Relaxed structures from a DFT study of NiCp2 adsorbed on bare anatase TiO2(101)

They can include metastable forms and reference structures, such as a clean host or a free molecule. Learned potentials proposed many of the starting structures, and made any amorphous part.

A slab (C10H10NiO96Ti48, net moment 2 μB), relaxed in r2SCAN+rVV10 with the first 36 atoms held:
165
Lattice="11.3252 0 0 0 10.2475 0 0 0 34" pbc="T T F"
O 3.773 1.525 5
O 7.548 1.525 5
O 11.323 1.525 5
O 1.885 6.649 5
O 5.661 6.649 5
O 9.436 6.649 5
O 1.886 3.627 5.66
O 5.661 3.627 5.66
O 9.436 3.627 5.66
O 3.773 8.751 5.66
O 7.548 8.751 5.66
O 11.323 8.751 5.66
Ti 3.774 3.12 5.878
Ti 7.549 3.12 5.878
Ti 11.324 3.12 5.878
Ti 1.886 8.243 5.878
Ti 5.661 8.243 5.878
Ti 9.436 8.243 5.878
Ti 3.773 0.345 6.408
Ti 7.548 0.345 6.408
Ti 11.323 0.345 6.408
O 3.773 5.083 6.402
O 7.548 5.083 6.402
O 11.323 5.083 6.402
Ti 1.885 5.469 6.408
Ti 5.66 5.469 6.408
Ti 9.435 5.469 6.408
O 1.886 10.207 6.402
O 5.661 10.207 6.402
O 9.436 10.207 6.402
O 3.773 2.171 7.378
O 7.549 2.171 7.378
O 11.324 2.171 7.378
O 1.886 7.295 7.378
O 5.661 7.295 7.378
O 9.436 7.295 7.378
O 7.548 10.165 8.449
O 1.886 5.036 8.456
O 5.66 5.039 8.451
O 9.437 5.039 8.451
O 3.773 10.165 8.451
O 11.323 10.165 8.451
Ti -0.001 1.67 9.32
Ti 3.773 1.67 9.32
Ti 7.549 1.671 9.32
Ti 1.886 6.783 9.321
Ti 5.661 6.793 9.322
Ti 9.436 6.793 9.322
O 1.886 2.069 9.373
O 5.661 2.07 9.371
O 9.436 2.07 9.371
O -0.001 7.191 9.371
O 3.772 7.191 9.371
O 7.548 7.192 9.369
O -0.001 3.564 9.948
O 3.773 3.564 9.948
O 7.548 3.565 9.947
O 1.886 8.688 9.938
O 5.66 8.688 9.939
O 9.436 8.688 9.939
Ti 1.886 3.947 10.008
Ti 5.66 3.952 9.991
Ti 9.437 3.952 9.991
Ti 0.001 9.072 9.987
Ti 3.771 9.072 9.987
Ti 7.548 9.073 9.986
O 0.002 0.61 10.845
O 3.77 0.609 10.845
O 7.548 0.607 10.842
O 1.886 5.727 10.849
O 5.662 5.732 10.844
O 9.434 5.732 10.844
O 1.886 3.516 11.982
O 5.655 3.528 11.961
O 9.443 3.528 11.961
O 0 8.651 11.953
O 3.771 8.651 11.953
O 7.548 8.65 11.955
Ti 0.001 0.191 12.806
Ti 3.771 0.191 12.806
Ti 7.549 0.187 12.807
Ti 1.885 5.291 12.818
Ti 5.661 5.31 12.816
Ti 9.435 5.31 12.815
O 1.886 0.573 12.874
O 5.66 0.574 12.859
O 9.438 0.575 12.858
O -0.001 5.691 12.859
O 3.772 5.691 12.859
O 7.548 5.693 12.86
O 7.548 2.07 13.419
O 1.885 7.189 13.429
O 5.661 7.19 13.429
O 9.436 7.19 13.429
O -0.001 2.061 13.459
O 3.773 2.062 13.456
Ti 1.886 2.461 13.539
Ti 5.662 2.468 13.482
Ti 9.435 2.468 13.482
Ti 0.002 7.585 13.47
Ti 3.769 7.585 13.47
Ti 7.548 7.592 13.477
O 3.776 9.339 14.342
O 7.549 9.344 14.345
O 11.321 9.339 14.341
O 1.885 4.226 14.368
O 5.659 4.225 14.355
O 9.436 4.225 14.355
O 5.69 1.98 15.423
O 9.405 1.98 15.423
O 3.773 7.09 15.419
O 7.548 7.09 15.428
O 11.323 7.091 15.42
O 1.891 1.976 15.49
Ti 1.884 3.786 16.413
Ti 5.655 3.801 16.399
Ti 9.439 3.802 16.398
O 3.773 4.192 16.405
O 7.547 4.19 16.405
O 11.321 4.194 16.401
Ti 0.002 8.936 16.358
Ti 3.772 8.935 16.357
Ti 7.549 8.913 16.389
O 1.887 9.326 16.379
O 5.667 9.305 16.374
O 9.43 9.305 16.377
Ti 5.671 1.018 16.91
Ti 9.426 1.02 16.911
Ti 7.547 6.142 16.928
Ti 0.003 6.157 16.926
Ti 3.767 6.156 16.924
Ti 1.886 1.017 17.038
O 3.795 0.522 17.108
O 11.303 0.525 17.1
O 7.548 0.504 17.168
O 5.658 5.645 17.16
O 9.437 5.646 17.161
O 1.885 5.654 17.163
O 5.653 2.612 17.804
O 9.444 2.614 17.803
O 1.877 2.657 17.848
O 7.548 7.743 17.807
O 0.01 7.766 17.793
O 3.762 7.764 17.792
H 2.002 9.203 19.008
C 1.918 10.156 19.516
H 11.039 0.105 19.834
H 4.051 0.482 19.876
C 0.707 0.483 20.018
C 3.004 0.676 20.044
C 1.046 1.605 20.809
C 2.466 1.724 20.825
H 0.349 2.263 21.303
H 3.032 2.489 21.332
H 1.798 7.215 21.66
Ni 1.9 10.083 21.699
C 1.883 8.039 22.351
H 4.088 8.37 22.465
H 11.079 8.516 22.826
C 3.093 8.653 22.775
C 0.802 8.73 22.965
C 2.76 9.723 23.649
C 1.345 9.772 23.765
H 3.459 0.148 24.123
H 0.78 0.238 24.344

A slab (C10H10NiO96Ti48, net moment 2 μB), relaxed in r2SCAN+rVV10 with the first 36 atoms held:
165
Lattice="11.3252 0 0 0 10.2475 0 0 0 34" pbc="T T F"
O 3.773 1.525 5
O 7.548 1.525 5
O 11.323 1.525 5
O 1.885 6.649 5
O 5.661 6.649 5
O 9.436 6.649 5
O 1.886 3.627 5.66
O 5.661 3.627 5.66
O 9.436 3.627 5.66
O 3.773 8.751 5.66
O 7.548 8.751 5.66
O 11.323 8.751 5.66
Ti 3.774 3.12 5.878
Ti 7.549 3.12 5.878
Ti 11.324 3.12 5.878
Ti 1.886 8.243 5.878
Ti 5.661 8.243 5.878
Ti 9.436 8.243 5.878
Ti 3.773 0.345 6.408
Ti 7.548 0.345 6.408
Ti 11.323 0.345 6.408
O 3.773 5.083 6.402
O 7.548 5.083 6.402
O 11.323 5.083 6.402
Ti 1.885 5.469 6.408
Ti 5.66 5.469 6.408
Ti 9.435 5.469 6.408
O 1.886 10.207 6.402
O 5.661 10.207 6.402
O 9.436 10.207 6.402
O 3.773 2.171 7.378
O 7.549 2.171 7.378
O 11.324 2.171 7.378
O 1.886 7.295 7.378
O 5.661 7.295 7.378
O 9.436 7.295 7.378
O 1.885 5.038 8.454
O 5.66 5.04 8.451
O 9.436 5.039 8.451
O 3.774 10.164 8.452
O 7.548 10.164 8.451
O 11.324 10.165 8.45
Ti 3.773 1.669 9.321
Ti 7.548 1.67 9.321
Ti 11.323 1.67 9.321
Ti 1.887 6.787 9.319
Ti 5.661 6.793 9.322
Ti 9.436 6.792 9.321
O 1.886 2.068 9.371
O 5.661 2.07 9.37
O 9.435 2.07 9.37
O 0 7.191 9.372
O 3.773 7.192 9.372
O 7.549 7.192 9.371
O 3.773 3.564 9.945
O 7.548 3.564 9.946
O 11.323 3.564 9.945
O 1.887 8.688 9.941
O 5.661 8.688 9.942
O 9.436 8.688 9.94
Ti 1.886 3.945 10
Ti 5.66 3.951 9.991
Ti 9.435 3.95 9.992
Ti 0 9.073 9.987
Ti 3.772 9.074 9.991
Ti 7.549 9.074 9.989
O 3.772 0.61 10.846
O 7.548 0.608 10.844
O 11.323 0.611 10.844
O 1.89 5.728 10.846
O 5.662 5.731 10.845
O 9.435 5.731 10.845
O 1.884 3.517 11.97
O 5.656 3.525 11.962
O 9.438 3.525 11.963
O -0.001 8.655 11.952
O 3.776 8.653 11.96
O 7.548 8.652 11.959
Ti 3.772 0.189 12.814
Ti 7.547 0.187 12.812
Ti 11.322 0.191 12.809
Ti 1.89 5.299 12.805
Ti 5.663 5.31 12.813
Ti 9.436 5.308 12.812
O 1.885 0.574 12.864
O 5.66 0.574 12.862
O 9.435 0.574 12.861
O 0 5.692 12.857
O 3.775 5.693 12.865
O 7.55 5.695 12.862
O 7.547 2.067 13.434
O 1.889 7.19 13.424
O 5.662 7.19 13.432
O 9.436 7.19 13.427
O 3.773 2.063 13.454
O 11.321 2.063 13.452
Ti 1.885 2.457 13.517
Ti 5.661 2.469 13.486
Ti 9.434 2.468 13.49
Ti 0.003 7.585 13.466
Ti 3.772 7.591 13.48
Ti 7.55 7.592 13.481
O -0.001 9.343 14.345
O 1.89 4.222 14.352
O 5.67 4.221 14.353
O 9.436 4.222 14.355
O 3.769 9.346 14.352
O 7.549 9.345 14.352
O 5.671 1.973 15.435
O 9.414 1.972 15.439
O 0.004 7.096 15.403
O 3.779 7.103 15.429
O 7.547 7.096 15.43
O 1.877 1.964 15.466
Ti 1.897 3.807 16.375
Ti 5.662 3.802 16.395
Ti 9.438 3.798 16.395
O 3.786 4.21 16.373
O 7.548 4.191 16.398
O 11.324 4.183 16.39
Ti 0 8.934 16.366
Ti 3.765 8.938 16.39
Ti 7.548 8.925 16.395
O 1.885 9.328 16.399
O 5.661 9.317 16.386
O 9.432 9.316 16.387
Ti 5.665 1.023 16.933
Ti 9.434 1.024 16.942
Ti 0.001 6.142 16.896
Ti 7.551 6.147 16.927
Ti 3.777 6.155 16.924
Ti 1.879 1.034 17.016
O 11.314 0.534 17.113
O 9.437 5.642 17.149
O 1.889 5.656 17.142
O 3.783 0.519 17.173
O 7.546 0.512 17.18
O 5.665 5.647 17.165
O 5.652 2.626 17.81
O 9.439 2.629 17.815
O 1.94 2.69 17.807
O 7.554 7.747 17.808
O 11.309 7.734 17.77
O 3.764 7.757 17.808
H 1.882 8.563 19.596
H 2.794 0.854 19.657
C 1.765 0.543 19.769
C 1.293 9.443 19.803
C 0.669 1.4 20.099
H 0.707 2.475 20.148
C 11.242 9.474 20.133
H 10.593 8.616 20.204
C 10.856 0.588 20.314
H 9.87 0.941 20.575
Ni 1.028 0.064 21.768
H 3.66 0.092 22.935
H 2.234 8.069 23.136
C 2.619 0.019 23.21
C 1.866 9.067 23.319
C 1.754 1.109 23.503
H 2.023 2.154 23.491
C 0.535 9.415 23.675
C 0.467 0.582 23.791
H 11.04 8.728 23.812
H 10.911 1.157 24.032

A slab (C10H10NiO96Ti48, net moment 2 μB), relaxed in r2SCAN+rVV10 with the first 36 atoms held:
165
Lattice="11.3252 0 0 0 10.2475 0 0 0 34" pbc="T T F"
O 3.773 1.525 5
O 7.548 1.525 5
O 11.323 1.525 5
O 1.885 6.649 5
O 5.661 6.649 5
O 9.436 6.649 5
O 1.886 3.627 5.66
O 5.661 3.627 5.66
O 9.436 3.627 5.66
O 3.773 8.751 5.66
O 7.548 8.751 5.66
O 11.323 8.751 5.66
Ti 3.774 3.12 5.878
Ti 7.549 3.12 5.878
Ti 11.324 3.12 5.878
Ti 1.886 8.243 5.878
Ti 5.661 8.243 5.878
Ti 9.436 8.243 5.878
Ti 3.773 0.345 6.408
Ti 7.548 0.345 6.408
Ti 11.323 0.345 6.408
O 3.773 5.083 6.402
O 7.548 5.083 6.402
O 11.323 5.083 6.402
Ti 1.885 5.469 6.408
Ti 5.66 5.469 6.408
Ti 9.435 5.469 6.408
O 1.886 10.207 6.402
O 5.661 10.207 6.402
O 9.436 10.207 6.402
O 3.773 2.171 7.378
O 7.549 2.171 7.378
O 11.324 2.171 7.378
O 1.886 7.295 7.378
O 5.661 7.295 7.378
O 9.436 7.295 7.378
O 1.885 5.04 8.451
O 5.661 5.039 8.451
O 9.435 5.038 8.454
O -0.001 10.164 8.452
O 3.773 10.164 8.451
O 7.549 10.165 8.45
Ti 3.773 1.669 9.321
Ti 7.548 1.67 9.32
Ti 11.324 1.669 9.321
Ti 1.886 6.793 9.322
Ti 5.661 6.792 9.321
Ti 9.437 6.787 9.319
O 1.886 2.069 9.371
O 5.66 2.07 9.37
O 9.436 2.068 9.371
O 3.774 7.192 9.371
O 7.55 7.191 9.372
O 11.323 7.191 9.372
O 3.773 3.564 9.946
O 7.548 3.564 9.945
O 11.323 3.564 9.945
O 1.886 8.688 9.941
O 5.661 8.688 9.94
O 9.437 8.688 9.941
Ti 9.436 3.945 10
Ti 1.885 3.951 9.991
Ti 5.66 3.95 9.991
Ti 3.774 9.074 9.989
Ti 7.55 9.073 9.987
Ti 11.322 9.074 9.991
O 3.773 0.608 10.844
O 7.548 0.611 10.844
O 11.322 0.609 10.846
O 1.887 5.731 10.845
O 5.66 5.73 10.845
O 9.44 5.727 10.846
O 1.881 3.525 11.961
O 5.662 3.524 11.963
O 9.435 3.516 11.97
O 0.001 8.653 11.96
O 3.773 8.652 11.959
O 7.549 8.654 11.952
Ti 3.772 0.187 12.812
Ti 7.547 0.19 12.809
Ti 11.322 0.189 12.814
Ti 1.888 5.309 12.813
Ti 5.661 5.308 12.812
Ti 9.44 5.298 12.805
O 1.885 0.574 12.861
O 5.66 0.574 12.861
O 9.435 0.574 12.864
O 0 5.692 12.865
O 3.775 5.694 12.862
O 7.55 5.691 12.857
O 3.772 2.067 13.434
O 1.887 7.19 13.432
O 5.661 7.19 13.427
O 9.439 7.189 13.424
O 7.546 2.063 13.452
O 11.323 2.063 13.454
Ti 1.886 2.468 13.485
Ti 5.659 2.467 13.49
Ti 9.435 2.457 13.518
Ti 3.775 7.592 13.48
Ti 7.553 7.585 13.466
Ti 11.322 7.59 13.479
O 7.549 9.343 14.344
O 1.895 4.221 14.353
O 5.661 4.222 14.355
O 9.44 4.222 14.352
O 3.774 9.345 14.351
O 11.319 9.346 14.352
O 1.896 1.972 15.435
O 5.64 1.972 15.439
O 0.004 7.103 15.428
O 3.772 7.095 15.43
O 7.554 7.095 15.402
O 9.427 1.964 15.466
Ti 1.887 3.802 16.395
Ti 5.662 3.797 16.396
Ti 9.447 3.807 16.375
O 0.011 4.209 16.373
O 3.773 4.19 16.399
O 7.549 4.183 16.389
Ti 3.773 8.924 16.395
Ti 7.55 8.933 16.366
Ti 11.316 8.937 16.389
O 1.886 9.316 16.386
O 5.657 9.315 16.386
O 9.436 9.328 16.399
Ti 1.89 1.022 16.932
Ti 5.659 1.023 16.941
Ti 3.776 6.146 16.927
Ti 7.551 6.141 16.895
Ti 0.002 6.155 16.923
Ti 9.429 1.033 17.018
O 7.539 0.532 17.114
O 5.662 5.641 17.149
O 9.439 5.656 17.141
O 0.008 0.519 17.171
O 3.771 0.511 17.18
O 1.889 5.646 17.164
O 1.877 2.625 17.81
O 5.664 2.628 17.815
O 9.489 2.689 17.808
O 3.779 7.747 17.807
O 7.534 7.733 17.77
O 11.314 7.756 17.807
H 10.358 0.858 19.643
H 9.462 8.562 19.575
C 9.332 0.54 19.761
C 8.869 9.437 19.793
C 8.234 1.388 20.107
C 7.496 9.457 20.137
H 8.265 2.464 20.16
H 6.853 8.595 20.209
C 7.103 0.568 20.328
H 6.117 0.913 20.601
Ni 8.619 0.044 21.765
H 11.163 0.65 22.969
H 10.349 8.334 22.994
C 10.174 0.301 23.223
C 9.744 9.194 23.239
C 9.065 1.118 23.578
H 9.066 2.195 23.64
C 8.37 9.174 23.599
H 7.748 8.296 23.677
C 7.951 0.268 23.809
H 6.955 0.586 24.076

A slab (C10H10NiO96Ti48, net moment 2 μB), relaxed in r2SCAN+rVV10 with the first 36 atoms held:
165
Lattice="11.3252 0 0 0 10.2475 0 0 0 34" pbc="T T F"
O 3.773 1.525 5
O 7.548 1.525 5
O 11.323 1.525 5
O 1.885 6.649 5
O 5.661 6.649 5
O 9.436 6.649 5
O 1.886 3.627 5.66
O 5.661 3.627 5.66
O 9.436 3.627 5.66
O 3.773 8.751 5.66
O 7.548 8.751 5.66
O 11.323 8.751 5.66
Ti 3.774 3.12 5.878
Ti 7.549 3.12 5.878
Ti 11.324 3.12 5.878
Ti 1.886 8.243 5.878
Ti 5.661 8.243 5.878
Ti 9.436 8.243 5.878
Ti 3.773 0.345 6.408
Ti 7.548 0.345 6.408
Ti 11.323 0.345 6.408
O 3.773 5.083 6.402
O 7.548 5.083 6.402
O 11.323 5.083 6.402
Ti 1.885 5.469 6.408
Ti 5.66 5.469 6.408
Ti 9.435 5.469 6.408
O 1.886 10.207 6.402
O 5.661 10.207 6.402
O 9.436 10.207 6.402
O 3.773 2.171 7.378
O 7.549 2.171 7.378
O 11.324 2.171 7.378
O 1.886 7.295 7.378
O 5.661 7.295 7.378
O 9.436 7.295 7.378
O 7.548 10.165 8.449
O 1.885 5.036 8.456
O 5.66 5.039 8.451
O 9.436 5.039 8.451
O 3.773 10.165 8.451
O 11.323 10.165 8.45
Ti 3.772 1.67 9.32
Ti 7.548 1.671 9.32
Ti 11.324 1.671 9.32
Ti 1.886 6.783 9.321
Ti 5.661 6.792 9.322
Ti 9.436 6.792 9.322
O 1.885 2.069 9.373
O 5.66 2.07 9.371
O 9.436 2.07 9.371
O -0.001 7.19 9.371
O 3.772 7.19 9.372
O 7.548 7.192 9.369
O 3.772 3.564 9.947
O 7.548 3.564 9.947
O 11.324 3.564 9.948
O 1.886 8.687 9.938
O 5.66 8.688 9.939
O 9.436 8.688 9.939
Ti 1.885 3.947 10.007
Ti 5.66 3.951 9.991
Ti 9.436 3.952 9.991
Ti 0.001 9.072 9.986
Ti 3.771 9.072 9.988
Ti 7.548 9.073 9.986
O 0.001 0.609 10.845
O 3.769 0.61 10.845
O 7.548 0.607 10.842
O 1.886 5.727 10.849
O 5.662 5.732 10.844
O 9.435 5.732 10.844
O 1.886 3.516 11.982
O 5.653 3.527 11.961
O 9.44 3.528 11.961
O 0 8.651 11.952
O 3.772 8.651 11.953
O 7.548 8.65 11.955
Ti -0.001 0.191 12.805
Ti 3.77 0.191 12.806
Ti 7.547 0.187 12.807
Ti 1.887 5.291 12.818
Ti 5.662 5.309 12.815
Ti 9.436 5.309 12.816
O 1.885 0.573 12.873
O 5.659 0.576 12.858
O 9.436 0.574 12.86
O 0 5.691 12.859
O 3.773 5.691 12.86
O 7.549 5.693 12.861
O 7.548 2.07 13.421
O 1.886 7.188 13.428
O 5.661 7.19 13.429
O 9.436 7.19 13.429
O 3.772 2.061 13.462
O 11.322 2.062 13.453
Ti 1.884 2.46 13.538
Ti 5.661 2.468 13.483
Ti 9.434 2.468 13.483
Ti 0.003 7.584 13.469
Ti 3.77 7.585 13.47
Ti 7.548 7.592 13.477
O 3.775 9.339 14.342
O 7.545 9.344 14.345
O 11.321 9.339 14.341
O 1.887 4.225 14.367
O 5.662 4.225 14.355
O 9.439 4.225 14.356
O 5.693 1.98 15.425
O 9.41 1.979 15.425
O 3.773 7.093 15.42
O 7.548 7.09 15.428
O 11.324 7.09 15.417
O 1.87 1.974 15.488
Ti 1.891 3.787 16.411
Ti 5.659 3.803 16.398
Ti 9.442 3.8 16.4
O 0 4.19 16.408
O 3.777 4.197 16.397
O 7.55 4.19 16.405
Ti 3.767 8.937 16.359
Ti 7.544 8.914 16.389
Ti 11.321 8.935 16.355
O 1.883 9.327 16.379
O 5.665 9.307 16.38
O 9.428 9.306 16.37
Ti 5.669 1.021 16.914
Ti 9.424 1.017 16.913
Ti 7.55 6.143 16.928
Ti 0.005 6.155 16.923
Ti 3.77 6.159 16.926
Ti 1.885 1.017 17.037
O 3.792 0.528 17.096
O 11.299 0.52 17.118
O 7.547 0.504 17.169
O 5.661 5.647 17.161
O 9.44 5.645 17.16
O 1.888 5.655 17.161
O 5.652 2.616 17.804
O 9.443 2.611 17.806
O 1.911 2.657 17.845
O 7.549 7.743 17.807
O 0.006 7.763 17.79
O 3.763 7.767 17.793
H 1.503 9.229 19.012
C 1.775 10.147 19.518
H 3.979 9.91 19.783
H 11.124 0.879 19.922
C 3.084 0.229 19.992
C 0.867 0.856 20.075
C 2.984 1.388 20.796
C 1.613 1.774 20.847
H 3.803 1.897 21.278
H 1.215 2.63 21.371
Ni 1.824 10.054 21.697
H 0.031 7.815 21.856
H 2.671 7.317 21.957
C 2.151 8.089 22.504
C 0.754 8.351 22.451
C 0.486 9.47 23.287
C 2.745 9.046 23.371
H 10.847 9.927 23.442
H 3.795 9.124 23.602
C 1.716 9.9 23.853
H 1.849 0.492 24.517
